Relaxed surfaces of La2BiSe2SbO4 (Amm2)

Miller indices refer to the conventional cell with roughly a = 5.5 Å, b = 5.5 Å, c = 12.4 Å. A slab's termination, or an adsorbate's site, needn't be the most stable one. Unless it was free, the lattice is the bulk crystal's, which may come from another functional.

A (013) slab (4 Bi, 8 La, 16 O, 4 Sb and 8 Se atoms), relaxed in r2SCAN with the first 20 atoms held:
40
Lattice="5.5451 0 0 0 10.3811 0 0 0 27.3057" pbc="T T F"
Bi 0 1.55 11.119
Se 0 4.868 11.314
O 1.425 10.17 11.283
O 4.12 10.17 11.283
La 0 8.183 11.512
La 2.773 4.014 12.48
Sb 2.773 0.293 12.835
O 1.425 1.926 12.848
O 4.12 1.926 12.848
Se 2.773 7.176 12.887
Bi 0 6.054 14.418
O 1.425 4.293 14.582
O 4.12 4.293 14.582
Se 0 9.372 14.613
La 0 2.307 14.811
La 2.773 8.518 15.78
Sb 2.773 4.797 16.135
O 1.425 6.43 16.147
O 4.12 6.43 16.147
Se 2.773 1.299 16.187
Bi 0 7.367 7.809
Se 0 0.435 8.011
O 1.36 5.619 8.022
O 4.185 5.619 8.022
La 0 3.747 8.501
La 2.773 9.972 9.267
Sb 2.773 6.132 9.446
O 1.431 7.855 9.382
O 4.114 7.855 9.382
Se 2.773 2.724 9.509
Se 0 3.484 17.746
Bi 0 0.253 17.82
O 1.417 8.79 17.934
O 4.128 8.79 17.934
La 0 6.722 18.162
La 2.773 2.678 18.862
O 1.488 0.691 19.325
O 4.057 0.691 19.325
Se 2.773 5.739 19.341
Sb 2.773 9.441 19.419

A (100) slab (6 Bi, 12 La, 24 O, 6 Sb and 12 Se atoms), relaxed in r2SCAN:
60
Lattice="5.5832 0 0 0 12.2685 0 0 0 32.2752" pbc="T T F"
Se 2.792 9.498 7.769
La 0 11.083 7.959
Sb 0 7.462 8.285
O 1.318 0.065 9.195
O 4.266 0.065 9.195
O 1.303 6.337 9.206
O 4.28 6.337 9.206
Bi 2.792 11.247 10.305
Se 0 9.197 10.351
Se 2.792 3.166 10.554
Bi 0 4.993 10.567
La 0 1.372 10.706
La 2.792 7.469 10.652
O 1.307 6.08 12.012
O 4.276 6.08 12.012
O 1.441 12.254 12.045
O 4.142 12.254 12.045
Sb 2.792 0.912 13.332
La 2.792 4.515 13.331
Se 2.792 9.175 13.332
Se 0 3.075 13.389
Sb 0 7.042 13.397
La 0 10.77 13.375
O 1.322 6.1 14.703
O 4.261 6.1 14.703
O 1.46 12.232 14.73
O 4.123 12.232 14.73
Bi 0 4.924 16.145
La 2.792 7.459 16.12
Se 0 9.26 16.116
Bi 2.792 11.058 16.13
La 0 1.325 16.155
Se 2.792 3.126 16.159
O 1.332 6.098 17.546
O 4.252 6.098 17.546
O 1.469 12.234 17.572
O 4.114 12.234 17.572
Sb 2.792 0.907 18.878
Se 0 3.041 18.944
La 2.792 4.635 18.9
Sb 0 7.046 18.944
Se 2.792 9.209 18.886
La 0 10.649 18.944
O 1.351 6.12 20.23
O 4.233 6.12 20.23
O 1.484 12.214 20.263
O 4.099 12.214 20.263
La 0 1.334 21.623
La 2.792 7.506 21.57
Se 0 9.3 21.721
Bi 2.792 11.127 21.708
Se 2.792 3.063 21.924
Bi 0 5.113 21.97
O 1.488 0.202 23.069
O 4.095 0.202 23.069
O 1.474 6.199 23.08
O 4.109 6.199 23.08
Sb 2.792 1.328 23.991
La 2.792 4.949 24.316
Se 0 3.364 24.506

A (011) slab (3 Bi, 6 La, 12 O, 3 Sb and 6 Se atoms), relaxed in r2SCAN with the first 10 atoms held:
30
Lattice="5.5451 0 0 0 6.7396 0 0 0 30.0041" pbc="T T F"
Sb 2.773 2.566 12.902
O 1.425 3.983 13.712
O 4.12 3.983 13.712
Se 0 0.56 13.815
La 2.773 5.984 14.413
La 0 3.354 15.61
Se 2.773 1.802 16.316
O 1.425 5.199 16.383
O 4.12 5.199 16.383
Bi 0 0.075 17.102
Sb 2.773 0.166 8.384
O 1.458 1.577 8.704
O 4.087 1.577 8.704
Se 0 4.981 8.856
La 2.773 3.484 9.317
La 0 1.081 10.459
Se 2.773 6.239 11.021
O 1.447 2.912 11.289
O 4.098 2.912 11.289
Bi 0 4.502 11.976
Sb 2.773 4.894 18.055
O 1.411 6.304 18.773
O 4.134 6.304 18.773
Se 0 2.938 19.02
La 2.773 1.514 19.669
La 0 5.785 20.727
O 1.338 0.835 21.368
O 4.207 0.835 21.368
Se 2.773 4.18 21.415
Bi 0 2.372 21.81

A (113) slab (4 Bi, 8 La, 16 O, 4 Sb and 8 Se atoms), relaxed in r2SCAN with the first 20 atoms held:
40
Lattice="7.8689 0 0 1.9268 8.5122 0 0 0 25.6362" pbc="T T F"
O 4.026 3.068 10.689
O 7.805 3.1 10.655
La 7.896 0.617 11.029
Bi 3.961 0.875 11.277
Sb 5.915 3.772 11.334
Se 3.934 6.656 11.379
Se 7.869 6.724 11.444
La 1.981 4.063 11.614
O 5.905 1.774 12.034
O 2.018 1.666 12.146
O 0.118 0.34 13.524
O 3.897 0.372 13.491
La 5.915 6.402 13.864
Bi 1.981 6.659 14.112
Sb 2.008 1.044 14.169
Se 7.896 3.928 14.214
Se 3.961 3.996 14.279
La 5.942 1.335 14.449
O 3.924 7.558 14.869
O 7.906 7.45 14.981
O 3.803 5.8 7.808
O 8.029 5.989 7.849
Se 5.922 1.091 8.444
La 3.936 3.492 8.356
Se 1.978 1.147 8.539
Bi 7.866 3.204 8.464
Sb 1.971 6.409 8.638
La 6.016 6.68 8.734
O 5.939 4.412 9.266
O 1.936 4.491 9.257
O 1.923 6.183 16.288
O 5.965 6.173 16.282
La 1.97 3.683 16.789
Se 3.947 1.217 16.944
Bi 5.757 4.042 16.936
Se 7.954 1.209 16.972
Sb 7.885 6.813 17.004
La 3.933 7.261 17.188
O 7.853 4.825 17.555
O 3.962 4.893 17.752
